Relaxed structures from a DFT study of these cases:
- Cl in place of one Ru atom 2.1 Å below the Al/Ru-terminated RuAl(110) surface
- Cl in place of one Ru atom 4.2 Å below the Al/Ru-terminated RuAl(110) surface

They can include metastable forms, forms that only their symmetry keeps from distorting, and reference structures, such as a clean host or a free molecule. Many lattices were held, and may come from another functional. Learned potentials proposed many of the starting structures, and made any amorphous part.

A slab (36 Al, 1 Cl and 35 Ru atoms), relaxed in rev-vdW-DF2 with the first 24 atoms held:
72
Lattice="8.9748 0 0 -2.9916 8.4615 0 0 0 24.1" pbc="T T F"
Ru 4.487 0 5.5
Al 1.994 0.705 5.5
Ru -0.499 1.41 5.5
Al 5.983 2.115 5.5
Ru 3.49 2.821 5.5
Al 0.997 3.526 5.5
Ru -1.496 4.231 5.5
Al 4.986 4.936 5.5
Ru 2.493 5.641 5.5
Al 0 6.346 5.5
Ru -2.493 7.051 5.5
Al 3.989 7.756 5.5
Al 0 0 7.615
Ru 6.482 0.705 7.615
Al 3.989 1.41 7.615
Ru 1.496 2.115 7.615
Al -0.997 2.821 7.615
Ru 5.485 3.526 7.615
Al 2.992 4.231 7.615
Ru 0.499 4.936 7.615
Al -1.994 5.641 7.615
Ru 4.487 6.346 7.615
Al 1.994 7.051 7.615
Ru -0.499 7.756 7.615
Al 1.995 0.704 9.714
Ru -0.495 1.415 9.727
Al 5.983 2.115 9.705
Ru 3.491 2.822 9.721
Al 0.997 3.538 9.72
Ru 7.479 4.228 9.721
Al 4.987 4.939 9.71
Ru 2.493 5.645 9.718
Al -0.001 6.336 9.716
Ru -2.493 7.051 9.725
Al 3.992 7.755 9.709
Ru 1.494 8.456 9.719
Ru 6.485 0.705 11.81
Al 3.988 1.408 11.824
Ru 1.49 2.124 11.829
Al -1 2.832 11.845
Ru 5.478 3.523 11.809
Al 2.985 4.243 11.831
Al -1.994 5.637 11.85
Ru 4.496 6.348 11.82
Al 1.996 7.046 11.836
Ru -0.496 7.743 11.831
Al -2.986 8.451 11.846
Ru 0.492 4.941 11.869
Ru 4.483 0.002 13.916
Al 1.997 0.697 13.899
Ru -0.494 1.415 13.923
Al 5.98 2.108 13.905
Ru 3.478 2.827 13.906
Al 4.985 4.931 13.913
Al 4.002 7.772 13.913
Al 0.995 3.532 13.972
Ru -1.49 4.237 13.996
Ru 2.487 5.647 13.97
Al 0.002 6.355 13.997
Ru -2.467 7.039 13.972
Ru 6.486 0.723 16.022
Al 4.033 1.435 16.015
Ru 1.525 2.032 15.991
Al -0.963 2.782 16.031
Ru 5.509 3.507 16.001
Al 3.004 4.17 16.023
Ru 4.413 6.32 15.999
Al 2.007 7.118 16.012
Al 5.925 8.426 16.032
Al 6.881 5.634 16.079
Ru -0.441 7.841 16.1
Cl -0.767 6.17 17.865

A slab (36 Al, 1 Cl and 35 Ru atoms), relaxed in rev-vdW-DF2 with the first 24 atoms held:
72
Lattice="8.9748 0 0 -2.9916 8.4615 0 0 0 24.1" pbc="T T F"
Ru 4.487 0 5.5
Al 1.994 0.705 5.5
Ru -0.499 1.41 5.5
Al 5.983 2.115 5.5
Ru 3.49 2.821 5.5
Al 0.997 3.526 5.5
Ru -1.496 4.231 5.5
Al 4.986 4.936 5.5
Ru 2.493 5.641 5.5
Al 0 6.346 5.5
Ru -2.493 7.051 5.5
Al 3.989 7.756 5.5
Al 0 0 7.615
Ru 6.482 0.705 7.615
Al 3.989 1.41 7.615
Ru 1.496 2.115 7.615
Al -0.997 2.821 7.615
Ru 5.485 3.526 7.615
Al 2.992 4.231 7.615
Ru 0.499 4.936 7.615
Al -1.994 5.641 7.615
Ru 4.487 6.346 7.615
Al 1.994 7.051 7.615
Ru -0.499 7.756 7.615
Ru 4.474 0.043 9.668
Al 1.968 0.686 9.726
Ru -0.499 1.41 9.729
Al 6.01 2.135 9.726
Ru 3.504 2.777 9.669
Al 1.003 3.519 9.719
Ru -1.472 4.241 9.747
Al 4.996 4.922 9.716
Ru 2.493 5.641 9.736
Al -0.01 6.36 9.716
Ru 6.458 7.041 9.747
Al 3.984 7.763 9.718
Al 3.04 4.087 11.686
Al 1.946 7.194 11.685
Al 3.989 1.409 11.83
Ru 6.485 0.708 11.859
Ru 1.492 2.112 11.86
Al -0.988 2.828 11.85
Ru 5.491 3.532 11.866
Ru 0.534 4.955 11.862
Al -1.995 5.64 11.863
Ru 4.452 6.327 11.861
Ru -0.505 7.749 11.866
Al 5.974 8.453 11.85
Cl 2.491 5.644 13.58
Ru 4.478 0.011 13.95
Ru 3.499 2.805 13.95
Al 1.976 0.69 13.98
Ru -0.499 1.41 13.967
Al 6 2.127 13.979
Al 0.972 3.435 13.982
Ru -1.429 4.231 13.985
Al 5.105 4.88 13.995
Al -0.122 6.399 13.996
Ru 6.413 7.049 13.985
Al 4.014 7.846 13.982
Al 0.028 0.03 16.124
Ru 6.466 0.669 16.07
Al 3.988 1.408 16.12
Ru 1.509 2.149 16.069
Al 7.947 2.788 16.125
Ru 5.454 3.525 16.08
Ru 0.459 4.906 16.067
Al 6.979 5.639 16.134
Ru 4.524 6.374 16.066
Ru -0.471 7.754 16.081
Al 3.002 4.238 16.169
Al 1.981 7.041 16.171

A slab (36 Al, 1 Cl and 35 Ru atoms), relaxed in rev-vdW-DF2 with the first 24 atoms held:
72
Lattice="8.9748 0 0 -2.9916 8.4615 0 0 0 24.1" pbc="T T F"
Ru 4.487 0 5.5
Al 1.994 0.705 5.5
Ru -0.499 1.41 5.5
Al 5.983 2.115 5.5
Ru 3.49 2.821 5.5
Al 0.997 3.526 5.5
Ru -1.496 4.231 5.5
Al 4.986 4.936 5.5
Ru 2.493 5.641 5.5
Al 0 6.346 5.5
Ru -2.493 7.051 5.5
Al 3.989 7.756 5.5
Al 0 0 7.615
Ru 6.482 0.705 7.615
Al 3.989 1.41 7.615
Ru 1.496 2.115 7.615
Al -0.997 2.821 7.615
Ru 5.485 3.526 7.615
Al 2.992 4.231 7.615
Ru 0.499 4.936 7.615
Al -1.994 5.641 7.615
Ru 4.487 6.346 7.615
Al 1.994 7.051 7.615
Ru -0.499 7.756 7.615
Ru 4.485 0 9.729
Al 1.986 0.699 9.715
Ru -0.496 1.419 9.731
Al 5.971 2.142 9.656
Ru 3.5 2.808 9.721
Al 1.014 3.551 9.714
Ru 7.477 4.213 9.722
Al 4.991 4.917 9.729
Ru 2.506 5.654 9.729
Al -0.007 6.332 9.71
Ru 6.471 7.047 9.724
Al 4.004 7.736 9.709
Al 3.802 1.458 11.827
Ru 1.419 2.117 11.832
Al -0.918 2.979 11.836
Al 2.982 4.209 11.843
Al -1.971 5.64 11.843
Al 2.004 6.996 11.848
Ru -0.449 7.751 11.833
Al -2.905 8.403 11.841
Ru 5.499 3.47 11.92
Ru 0.523 4.973 11.854
Ru 4.516 6.285 11.875
Cl 6.372 1.036 12.385
Al 1.971 0.712 13.93
Ru 4.556 0.078 13.959
Ru 8.374 1.414 13.953
Ru 3.465 2.823 13.971
Al 0.977 3.525 13.953
Ru -1.482 4.263 13.983
Al 4.986 4.936 14.048
Ru 2.494 5.634 13.958
Al 0.027 6.389 13.962
Ru -2.486 7.052 13.953
Al 4.042 7.601 14.111
Al 5.908 2.345 14.299
Ru 1.433 2.1 16.017
Ru -0.441 7.812 16.018
Ru 6.479 0.689 16.085
Al 3.981 1.473 16.142
Al 7.948 2.841 16.139
Al 2.941 4.22 16.094
Ru 0.486 4.938 16.057
Al -1.956 5.713 16.103
Al 1.994 7.034 16.09
Al -2.981 8.441 16.082
Ru 4.488 6.32 16.172
Ru 5.457 3.648 16.264
